Relaxed structures from a DFT study of these cases:
- N on O's site with added H near the interface of amorphous HfO2 on amorphous In3GaZn2O8
- N on O's site near the interface of amorphous HfO2 on amorphous In3GaZn2O8

They can include metastable forms and reference structures, such as a clean host or a free molecule. Learned potentials proposed many of the starting structures, and made any amorphous part.

A periodic cell (Ga10HHf40In30NO159Zn20, charge +1, net moment 1 μB), relaxed in r2SCAN:
261
Lattice="11 0 0 0 11 0 0 0 26.6804" pbc="T T T"
O 4.311 5.736 0.335
In 1.711 9.261 0.268
O 5.045 0.013 0.524
Ga 0.827 4.086 0.738
O 3.451 8.254 0.734
In 9.612 1.835 0.939
O 10.51 5.405 0.92
Zn 5.026 1.879 1.07
O 0.385 7.795 1.131
O 6.962 5.305 1.428
Zn 6.892 7.403 1.425
O 7.418 9.643 1.472
O 8.841 7.338 1.602
In 9.607 9.393 1.803
O 0.54 2.627 1.899
O 0.691 10.213 1.921
In 1.84 0.964 2.006
O 1.91 5.014 2.05
In 4.845 9.494 1.951
In 3.636 6.495 2.119
Zn 7.209 0.426 2.223
In 8.845 5.271 2.318
O 3.529 2.17 2.42
Zn 5.882 4.112 2.439
Ga 0.706 6.455 2.397
O 9.223 0.414 2.483
O 6.361 2.26 2.53
O 9.082 3.207 2.743
O 5.366 7.596 2.764
O 3.122 10.415 2.94
Zn 2.99 3.787 3.342
O 2.088 7.325 3.303
O 4.561 5.001 3.486
O 5.798 10.695 3.52
O 10.504 5.871 3.671
In 1.544 9.247 3.722
Zn 4.281 0.867 3.766
In 10.923 3.466 3.924
O 10.264 9.092 3.905
Zn 7.709 2.414 3.96
O 0.674 1.35 4.197
O 7.878 5.624 4.236
In 9.97 0.155 4.518
In 5.772 6.568 4.653
In 9.232 7.372 4.668
O 1.834 3.78 4.928
O 7.275 8.086 4.874
O 8.016 0.692 4.952
In 6.657 9.944 5.299
O 3.554 1.391 5.429
O 9.787 3.684 5.643
O 7.041 3.092 5.68
O 3.845 6.892 5.67
O 1.852 9.232 5.777
Ga 8.066 4.654 5.851
In 1.566 1.694 6.085
In 2.614 5.28 6.231
O 4.734 9.713 6.293
O 6.291 5.502 6.371
O 10.741 0.159 6.494
O 9.861 7.993 6.547
Ga 3.371 8.445 6.522
Ga 4.27 0.415 6.837
Zn 5.488 3.587 6.863
Zn 0.275 9.238 6.918
In 7.626 1.426 6.962
O 7.444 10.351 7.198
O 5.556 1.56 7.416
O 8.793 5.374 7.432
O 1 5.615 7.429
O 3.787 4.179 7.495
In 10.533 4.082 7.674
H 1.997 10.721 7.692
N 2.642 0.506 7.788
O 0.839 2.436 7.933
Ga 9.135 7.11 7.944
O 9.055 2.354 8.091
Zn 6.375 6.068 8.18
O 2.899 8.092 8.273
In 10.349 0.629 8.52
O 6.325 4.073 8.792
O 7.524 7.575 8.764
O 0.563 9.794 8.816
Zn 1.489 6.74 8.958
In 7.038 9.707 9.102
Zn 2.114 1.948 9.342
O 10.426 7.048 9.274
Zn 5.406 1.283 9.419
In 4.308 4.459 9.542
O 4.933 10.355 9.62
O 7.277 1.124 9.694
In 2.689 9.653 9.67
O 9.1 10.033 9.69
In 8.001 3.356 9.752
O 10.028 4.271 9.793
O 5.28 6.413 9.846
O 3.987 2.434 9.878
O 2.643 5.642 10.227
Ga 10.536 8.825 10.225
O 10.471 1.207 10.491
O 2.325 0.434 10.664
O 1.374 8.05 10.683
Ga 9.801 5.925 10.778
In 7.024 7.074 11.007
O 1.659 2.93 11.141
In 8.572 0.55 11.236
O 8.008 5.265 11.177
In 3.791 7.129 11.188
O 6.683 9.113 11.172
O 9.184 7.676 11.324
In 10.597 3.04 11.571
Ga 5.182 10.12 11.599
O 8.486 2.681 11.735
O 3.583 9.117 11.656
Zn 0.806 0.408 11.864
In 3.595 1.927 11.928
O 4.059 4.075 12.084
In 2.026 4.765 12.095
O 10.845 9.701 12.056
O 5.442 0.894 12.234
O 10.881 5.234 12.16
O 5.439 6.747 12.569
In 1.35 8.333 12.788
Zn 8.049 4.201 12.897
O 10.796 1.52 13.129
O 2.611 6.581 13.15
In 9.156 8.802 13.098
O 8.122 10.717 13.051
Ga 5.001 5.082 13.274
O 2.553 0.936 13.478
O 5.237 9.855 13.678
O 6.399 4.052 13.797
O 1.228 3.901 13.93
O 10.722 7.487 13.856
Zn 5.896 8.044 14.013
O 7.749 7.705 14.069
Hf 6.37 0.436 14.24
Zn 3.388 10.354 14.321
O 9.209 4.567 14.398
Hf 10.978 5.571 14.373
Zn 9.758 0.7 14.642
Hf 1.163 2.003 14.691
O 2.252 8.753 14.663
O 4.32 5.293 14.999
O 5.178 1.921 15.087
O 0.47 10.925 15.349
O 8.075 0.438 15.41
Hf 3.145 6.991 15.36
Zn 8.295 6.719 15.573
O 10.429 2.411 15.652
O 4.902 7.978 15.678
Hf 5.814 3.892 15.78
O 1.491 5.902 15.817
O 2.45 2.367 16.209
O 10.001 5.946 16.241
O 5.851 10.765 16.18
O 3.103 10.72 16.26
O 7.475 2.801 16.378
Hf 9.252 3.856 16.428
O 6.946 5.453 16.371
Hf 1.354 9.734 16.664
Hf 4.334 1.193 16.854
O 7.644 7.946 17.047
Hf 5.817 8.94 17.212
Hf 7.791 0.921 17.335
O 4.639 3.402 17.34
O 2.5 7.827 17.272
O 10.8 8.287 17.364
O 0.139 4.11 17.579
Hf 0.646 6.413 17.649
O 9.484 10.688 17.662
Hf 2.025 3.317 17.9
O 9.244 2.09 18.24
O 8.627 4.656 18.207
O 5.942 1.278 18.319
Hf 7.076 6.025 18.344
Hf 9.046 8.811 18.335
O 5.305 7.396 18.431
O 4.486 9.917 18.518
O 7.227 10.031 18.527
O 1.29 10.674 18.459
O 3.357 1.873 18.669
O 2.184 5.184 18.708
O 0.895 2.143 19.117
Hf 10.488 0.571 19.228
O 5.976 4.815 19.332
Hf 5.233 3.001 19.442
Hf 10.052 3.687 19.431
Hf 3.6 8.158 19.372
O 10.679 5.878 19.494
O 8.341 7.194 19.491
O 1.488 7.726 19.735
O 10.013 9.488 19.996
Hf 5.903 10.711 20.043
Hf 2.5 0.674 20.09
O 6.822 2.439 20.504
Hf 1.525 5.784 20.633
O 4.513 1.043 20.729
O 9.823 1.949 20.701
O 8.713 4.507 20.731
O 3.622 6.583 20.65
O 2.715 9.71 20.734
O 5.081 9.047 20.91
O 0.635 0.187 21.002
O 0.485 3.998 21.034
O 4.277 3.694 21.133
Hf 9.289 6.354 21.14
Hf 0.7 9.076 21.191
O 7.331 10.669 21.395
O 2.294 1.928 21.715
O 0.097 6.986 21.877
Hf 7.486 3.484 21.992
Hf 0.313 2.148 22.079
O 8.023 7.617 22.096
Hf 4.391 5.496 22.209
O 6.404 5.202 22.385
O 2.254 5.641 22.531
Hf 3.902 9.136 22.593
Hf 4.143 2.153 22.65
Hf 8.201 9.53 22.671
O 1.958 8.566 22.824
O 10.216 9.406 22.799
O 4.183 0.035 23.119
O 8.848 5.372 23.087
O 6.183 2.36 23.256
O 8.891 2.61 23.277
O 4.797 7.368 23.276
O 4.028 4.056 23.618
O 0.599 0.675 23.728
O 0.434 3.254 23.81
Hf 7.247 6.588 23.803
Hf 1.342 6.867 23.82
O 7.263 8.649 24.271
O 8.604 10.919 24.267
Hf 9.721 4.201 24.535
O 3.209 1.846 24.565
Hf 7.512 1.707 24.681
Hf 10.504 10.251 24.692
O 6.121 0.19 24.931
O 10.919 5.913 24.903
O 3.732 9.198 24.864
O 5.743 5.792 25.008
O 2.792 6.3 25.048
O 0.576 8.503 25.244
Hf 4.113 0.12 25.264
Hf 1.168 1.897 25.27
O 8.043 3.506 25.497
O 8.388 6.274 25.506
Hf 3.855 4.311 25.589
Hf 4.468 7.379 25.595
Hf 7.276 9.885 26.072
O 10.832 0.571 26.205
O 10.593 3.132 26.191
O 9.283 9.148 26.222
O 2.164 3.516 26.29
Zn 6.759 4.689 26.299
Hf 10.023 7.119 26.345
O 5.291 3.15 26.355
O 2.37 0.317 26.514
O 6.018 8.298 26.567
O 7.905 0.963 26.66

A periodic cell (Ga10HHf40In30NO159Zn20), relaxed in r2SCAN:
261
Lattice="11 0 0 0 11 0 0 0 26.6804" pbc="T T T"
O 7.938 0.955 0.023
O 4.353 5.72 0.324
In 1.726 9.299 0.291
O 5.003 10.975 0.537
O 3.466 8.264 0.745
Ga 0.907 4.075 0.779
O 10.549 5.405 0.897
In 9.679 1.833 0.956
Zn 4.983 1.859 1.016
O 0.372 7.857 1.162
O 6.994 5.329 1.416
Zn 6.92 7.469 1.481
O 7.52 9.621 1.456
O 8.873 7.332 1.631
In 9.686 9.388 1.829
O 0.555 2.652 1.99
O 1.945 5.064 2.017
In 4.739 9.532 2.035
O 0.819 10.247 2.002
Zn 7.263 0.427 2.111
In 3.658 6.442 2.115
O 3.543 2.188 2.34
In 8.877 5.266 2.298
In 1.83 1.023 2.401
Zn 5.934 4.091 2.376
Ga 0.747 6.466 2.382
O 9.32 0.414 2.504
O 6.335 2.227 2.51
O 9.101 3.206 2.732
O 5.356 7.627 2.775
O 3.181 10.493 3.241
O 2.135 7.332 3.296
O 4.653 5.015 3.459
O 5.875 10.703 3.452
Zn 3.276 3.637 3.656
O 10.544 5.858 3.652
Zn 4.544 1.04 3.813
In 1.589 9.211 3.824
Zn 7.746 2.361 3.892
O 10.32 9.091 3.927
In 10.942 3.509 3.973
O 7.904 5.617 4.224
O 0.833 1.38 4.412
In 10.054 0.183 4.571
In 5.793 6.559 4.641
In 9.264 7.348 4.631
O 8.058 0.672 4.911
O 7.309 8.056 4.858
O 1.791 3.928 4.951
O 3.957 2.298 5.106
In 6.712 9.932 5.214
O 7.046 3.041 5.572
O 9.762 3.716 5.657
O 3.864 6.847 5.721
Ga 8.009 4.614 5.823
O 1.8 8.989 5.884
In 2.114 2.016 6.174
O 4.777 9.583 6.169
In 2.532 5.378 6.283
O 6.2 5.36 6.298
Zn 5.205 3.366 6.392
O 9.863 7.858 6.535
Ga 3.415 8.386 6.584
O 10.432 10.933 6.577
H 2.268 10.614 6.772
In 7.644 1.449 6.905
Zn 0.192 9.177 6.972
O 7.313 10.394 7.152
Ga 4.574 0.045 7.294
O 5.562 1.584 7.335
N 2.708 0.309 7.386
O 3.645 4.045 7.406
O 8.658 5.315 7.474
O 0.91 5.618 7.481
In 10.477 4.036 7.681
O 0.872 2.414 7.901
Ga 9.058 7.067 7.927
O 9.052 2.346 8.095
Zn 6.474 5.881 8.106
O 2.983 8.116 8.415
In 10.409 0.655 8.502
O 7.465 7.572 8.718
O 6.312 3.964 8.848
O 0.524 9.75 8.875
Zn 1.302 6.703 9.033
In 7.053 9.735 9.059
O 4.89 10.478 9.088
O 10.305 7.051 9.292
In 2.611 10.062 9.339
Zn 5.472 1.493 9.404
In 4.306 4.426 9.415
Zn 1.964 2.198 9.463
O 7.27 1.103 9.717
O 5.296 6.35 9.674
O 9.07 10.034 9.726
In 8.018 3.347 9.779
O 10.015 4.277 9.819
O 3.92 2.445 9.859
O 2.659 5.635 10.126
Ga 10.485 8.811 10.264
O 10.449 1.268 10.479
In 3.722 7.415 10.473
O 2.243 0.584 10.667
Ga 9.736 5.944 10.81
O 1.243 7.862 10.758
In 6.928 7.072 10.957
O 6.413 9.1 10.981
In 8.584 0.562 11.244
O 1.607 3.054 11.217
O 7.955 5.278 11.176
O 9.061 7.697 11.343
O 3.484 9.242 11.362
In 10.576 3.081 11.675
Ga 5.083 10.099 11.738
Zn 0.745 0.392 11.841
O 8.472 2.689 11.785
In 3.533 1.973 11.931
In 2.035 4.906 12.05
O 4.005 4.086 12.097
O 10.797 9.694 12.056
O 5.369 0.885 12.183
O 10.844 5.285 12.174
O 5.242 6.837 12.425
In 1.313 8.323 12.797
Zn 8.068 4.258 12.917
O 7.959 10.638 12.968
In 9.095 8.797 13.125
O 10.772 1.482 13.155
Ga 4.968 5.167 13.185
O 2.223 6.484 13.442
O 2.564 0.985 13.523
O 6.384 4.162 13.742
O 5.146 9.835 13.661
O 1.184 3.897 13.915
O 10.646 7.566 13.931
Zn 5.789 7.977 13.967
O 7.652 7.689 14.054
Hf 6.357 0.412 14.226
O 9.26 4.618 14.393
Hf 0.065 5.644 14.386
Zn 3.324 10.399 14.374
Zn 9.8 0.706 14.736
Hf 1.172 2.049 14.683
O 2.251 8.775 14.665
O 5.214 1.942 15.044
O 4.334 5.34 14.954
O 8.077 0.412 15.37
Hf 3.101 6.969 15.376
O 0.492 10.93 15.377
Zn 8.316 6.732 15.538
O 10.43 2.41 15.687
Hf 5.833 3.925 15.719
O 4.869 7.983 15.671
O 1.518 5.828 15.944
O 5.833 10.76 16.139
O 2.468 2.407 16.201
O 7.505 2.809 16.326
O 10.026 5.979 16.255
O 3.102 10.755 16.307
Hf 9.269 3.897 16.408
O 6.98 5.452 16.355
Hf 1.358 9.74 16.689
Hf 4.349 1.243 16.828
O 7.651 7.946 17.037
Hf 5.813 8.931 17.185
Hf 7.806 0.938 17.313
O 4.695 3.413 17.303
O 2.492 7.848 17.292
O 10.801 8.304 17.385
O 0.119 4.104 17.605
O 9.497 10.696 17.649
Hf 0.64 6.433 17.701
Hf 2.002 3.328 17.901
O 8.628 4.647 18.205
O 5.958 1.287 18.287
O 9.217 2.071 18.284
Hf 7.095 6.026 18.331
Hf 9.039 8.821 18.334
O 5.312 7.387 18.408
O 4.507 9.9 18.511
O 7.234 10.044 18.497
O 1.292 10.673 18.48
O 3.368 1.902 18.657
O 2.19 5.168 18.74
O 0.892 2.135 19.119
Hf 10.483 0.563 19.248
O 5.983 4.83 19.328
Hf 5.255 3.01 19.426
Hf 10.05 3.672 19.442
Hf 3.608 8.149 19.358
O 10.681 5.861 19.518
O 8.36 7.19 19.484
O 1.484 7.707 19.73
O 10.016 9.494 19.999
Hf 5.916 10.697 20.026
Hf 2.515 0.674 20.078
O 6.83 2.439 20.505
O 4.531 1.033 20.703
O 9.836 1.939 20.731
O 8.716 4.501 20.732
Hf 1.537 5.769 20.658
O 3.634 6.588 20.651
O 2.733 9.7 20.714
O 5.108 9.033 20.89
O 0.656 0.179 21.009
O 0.495 3.987 21.048
O 4.296 3.683 21.119
Hf 9.308 6.341 21.15
Hf 0.721 9.07 21.191
O 7.351 10.65 21.377
O 2.321 1.915 21.714
O 0.116 6.977 21.887
Hf 7.522 3.457 22.006
Hf 0.342 2.134 22.102
O 8.053 7.615 22.092
Hf 4.426 5.486 22.197
O 6.44 5.175 22.379
O 2.286 5.633 22.538
Hf 4.18 2.142 22.64
Hf 3.942 9.104 22.58
Hf 8.232 9.532 22.668
O 1.99 8.553 22.809
O 10.245 9.402 22.798
O 4.226 0.012 23.091
O 8.881 5.351 23.1
O 4.862 7.336 23.241
O 6.222 2.34 23.27
O 8.925 2.595 23.302
O 4.069 4.049 23.603
O 0.621 0.67 23.738
O 0.481 3.236 23.825
Hf 7.274 6.579 23.794
Hf 1.381 6.865 23.837
O 7.29 8.643 24.254
O 8.636 10.915 24.276
O 3.277 1.844 24.549
Hf 9.786 4.175 24.547
Hf 7.542 1.702 24.719
Hf 10.541 10.234 24.701
O 3.816 9.15 24.811
O 10.949 5.904 24.897
O 6.167 0.182 24.97
O 5.78 5.777 24.997
O 2.837 6.287 25.043
Hf 4.143 0.081 25.229
O 0.619 8.482 25.247
Hf 1.236 1.845 25.309
O 8.115 3.495 25.537
O 8.411 6.294 25.505
Hf 3.901 4.287 25.58
Hf 4.517 7.362 25.61
Hf 7.325 9.844 26.068
O 10.848 0.539 26.228
O 10.675 3.109 26.22
O 9.325 9.126 26.202
O 2.371 0.225 26.33
O 5.361 3.139 26.327
O 2.222 3.483 26.299
Zn 6.822 4.709 26.29
Hf 10.052 7.105 26.347
O 6.073 8.273 26.554

A periodic cell (Ga10HHf40In30NO159Zn20, charge +4, net moment 2 μB), relaxed in r2SCAN:
261
Lattice="11 0 0 0 11 0 0 0 26.6804" pbc="T T T"
O 5.229 3.357 0
In 1.663 9.28 0.247
O 4.314 5.839 0.348
O 5.007 0.008 0.514
Ga 0.797 4.097 0.731
O 3.405 8.312 0.737
In 9.612 1.855 0.921
O 10.452 5.453 0.89
Zn 4.949 1.815 1.113
O 0.272 7.827 1.153
O 7.006 5.468 1.379
O 7.454 9.663 1.452
Zn 6.895 7.543 1.575
In 9.605 9.396 1.804
O 0.538 2.646 1.93
O 0.671 10.241 1.89
In 1.836 0.978 1.969
Zn 5.717 4.156 1.963
O 1.896 5.047 1.991
In 4.712 9.544 1.966
Zn 7.197 0.487 2.122
In 3.616 6.569 2.127
O 8.758 7.44 2.277
O 9.239 0.434 2.419
O 6.381 2.331 2.397
In 8.803 5.244 2.35
Ga 0.659 6.444 2.378
O 3.497 2.145 2.503
O 9.076 3.2 2.782
O 5.306 7.687 2.832
O 3.027 10.46 3.075
Zn 3.008 3.858 3.236
O 2.032 7.338 3.274
O 4.605 5.012 3.353
O 5.71 10.774 3.388
O 10.535 5.757 3.67
In 1.441 9.245 3.678
Zn 4.213 0.889 3.905
Zn 7.54 2.49 3.895
In 10.9 3.535 3.941
O 10.271 9.204 3.995
O 0.642 1.415 4.349
O 7.877 5.555 4.327
In 9.903 0.272 4.431
In 9.127 7.399 4.476
In 5.797 6.439 4.608
O 7.864 0.645 4.767
O 1.908 3.839 4.895
O 7.179 8.016 4.998
In 6.535 9.907 5.076
O 3.754 1.428 5.672
O 7.139 3.062 5.703
O 9.866 3.75 5.745
O 3.917 6.824 5.709
O 1.722 8.864 5.746
Ga 8.108 4.62 5.938
In 1.808 1.965 5.982
H 0.949 8.414 6.126
O 4.614 9.683 6.077
In 2.686 5.265 6.262
O 6.265 5.403 6.439
O 9.772 7.77 6.491
Ga 3.383 8.376 6.521
O 9.952 0.289 6.569
In 7.851 1.329 6.803
Zn 5.526 3.444 6.873
Ga 4.405 0.271 7.036
O 7.439 10.162 7.035
Zn 9.333 9.524 7.072
N 2.181 0.023 7.258
O 5.786 1.46 7.343
O 3.794 4.059 7.507
O 1.057 5.573 7.453
In 10.618 4.064 7.708
O 8.692 5.185 7.69
O 0.953 2.337 7.91
Zn 6.159 6.308 8.035
Ga 9.111 6.954 7.977
O 1.362 10.5 8.035
O 9.016 2.396 8.187
O 2.928 8.056 8.281
In 10.427 0.821 8.546
O 7.499 7.62 8.714
O 4.617 10.485 8.783
Zn 1.509 6.758 8.938
In 6.669 9.714 8.891
O 6.21 3.661 8.979
O 9.751 9.806 9.037
Zn 5.689 1.644 9.331
O 10.425 6.966 9.302
Zn 2.071 2.08 9.474
In 8.125 3.681 9.638
In 4.282 4.404 9.565
O 7.259 0.592 9.658
In 2.822 9.673 9.659
O 10.212 4.245 9.848
O 5.32 6.335 9.776
O 3.975 2.332 9.86
O 2.646 5.687 10.23
Ga 10.473 8.727 10.322
O 2.214 0.411 10.595
O 10.359 1.116 10.568
O 1.317 8.261 10.551
Ga 9.881 5.921 10.814
In 7.056 7.104 10.926
O 6.4 9.074 10.874
O 8.087 5.322 11.13
O 1.644 2.928 11.218
In 3.878 7.109 11.178
In 8.429 0.678 11.32
O 9.138 7.748 11.325
O 8.423 2.758 11.617
O 3.675 9.134 11.556
In 10.584 3.007 11.653
Zn 0.78 0.371 11.893
In 3.606 1.876 11.906
Ga 5.267 10.056 11.904
O 4.088 4.072 12.007
In 2.05 4.774 12.11
O 10.794 9.685 12.101
O 5.466 0.865 12.223
O 10.908 5.254 12.197
O 5.519 6.734 12.522
In 1.36 8.344 12.771
Zn 8.058 4.215 12.896
O 2.658 6.63 13.041
O 7.926 10.577 12.95
O 10.777 1.498 13.169
Ga 5.032 5.057 13.23
In 9.172 8.81 13.194
O 2.58 0.923 13.464
O 6.41 4.018 13.764
O 10.752 7.478 13.84
O 5.256 9.803 13.771
O 1.258 3.907 13.93
O 7.777 7.63 14.056
Zn 5.929 7.936 14.093
Hf 6.399 0.44 14.326
O 9.242 4.506 14.38
Hf 10.986 5.559 14.395
Zn 3.365 10.378 14.387
O 2.301 8.738 14.616
Hf 1.227 2.017 14.697
Zn 9.873 0.692 14.815
O 4.339 5.304 14.937
O 5.174 1.907 15.087
O 8.138 0.39 15.373
Hf 3.164 7.006 15.37
O 0.573 10.914 15.355
Zn 8.308 6.704 15.614
O 10.511 2.406 15.691
O 4.928 7.958 15.716
Hf 5.828 3.889 15.772
O 1.512 5.904 15.797
O 2.498 2.362 16.213
O 10.01 5.925 16.232
O 5.91 10.777 16.211
O 7.495 2.76 16.32
O 3.152 10.695 16.303
Hf 9.268 3.827 16.44
O 6.948 5.44 16.375
Hf 1.391 9.713 16.728
Hf 4.357 1.197 16.889
O 7.666 7.948 17.044
O 2.514 7.833 17.241
Hf 7.815 0.903 17.339
O 4.687 3.401 17.34
Hf 5.842 8.936 17.252
O 10.823 8.276 17.363
O 0.16 4.119 17.579
O 9.518 10.685 17.643
Hf 0.671 6.401 17.654
Hf 2.035 3.314 17.905
O 9.254 2.091 18.216
O 8.639 4.642 18.197
O 5.977 1.283 18.327
Hf 9.072 8.805 18.341
Hf 7.093 6.015 18.361
O 5.339 7.395 18.455
O 4.523 9.926 18.533
O 7.263 10.036 18.532
O 1.318 10.665 18.482
O 3.381 1.885 18.679
O 2.215 5.181 18.695
O 0.911 2.138 19.11
Hf 10.507 0.569 19.233
Hf 10.072 3.685 19.433
O 6 4.817 19.363
Hf 3.652 8.165 19.425
Hf 5.255 3.004 19.46
O 10.707 5.878 19.486
O 8.372 7.185 19.483
O 1.534 7.726 19.724
O 10.04 9.489 19.991
Hf 2.53 0.684 20.113
Hf 5.934 10.732 20.058
O 6.847 2.426 20.504
Hf 1.56 5.776 20.625
O 4.538 1.053 20.738
O 9.84 1.947 20.684
O 8.736 4.509 20.729
O 3.653 6.577 20.668
O 2.746 9.719 20.746
O 5.112 9.052 20.914
O 0.656 0.191 21.004
O 0.506 3.993 21.024
Hf 9.323 6.352 21.139
O 4.311 3.691 21.159
Hf 0.731 9.075 21.183
O 7.368 10.684 21.396
O 2.318 1.935 21.729
O 0.141 6.979 21.864
Hf 7.506 3.479 21.985
Hf 0.33 2.141 22.073
O 8.043 7.614 22.075
Hf 4.423 5.487 22.232
O 6.434 5.2 22.383
O 2.285 5.597 22.522
Hf 3.934 9.145 22.601
Hf 4.168 2.163 22.674
Hf 8.229 9.521 22.652
O 1.992 8.559 22.812
O 10.246 9.395 22.787
O 4.207 0.045 23.121
O 8.873 5.382 23.091
O 8.938 2.598 23.25
O 6.216 2.354 23.26
O 4.833 7.374 23.274
O 0.636 0.664 23.723
O 4.084 4.056 23.667
O 0.464 3.241 23.808
Hf 7.257 6.601 23.774
Hf 1.407 6.854 23.777
O 7.271 8.65 24.252
O 8.635 10.898 24.257
Hf 9.744 4.171 24.494
O 3.246 1.852 24.597
Hf 7.555 1.678 24.656
Hf 10.529 10.254 24.669
O 10.967 5.894 24.839
O 6.137 0.195 24.943
O 3.732 9.197 24.852
O 5.77 5.82 25.008
O 2.832 6.293 25.043
O 0.597 8.479 25.222
Hf 4.125 0.111 25.258
Hf 1.196 1.9 25.267
O 8.04 3.504 25.454
O 8.424 6.31 25.512
Hf 3.845 4.379 25.629
Hf 4.509 7.411 25.601
Hf 7.301 9.863 26.059
O 10.84 0.577 26.183
O 10.596 3.148 26.192
Zn 6.916 4.834 26.248
Hf 10.123 7.097 26.223
O 9.297 9.087 26.226
O 2.156 3.538 26.288
O 2.37 0.326 26.52
O 7.922 0.961 26.634
O 6.036 8.311 26.592
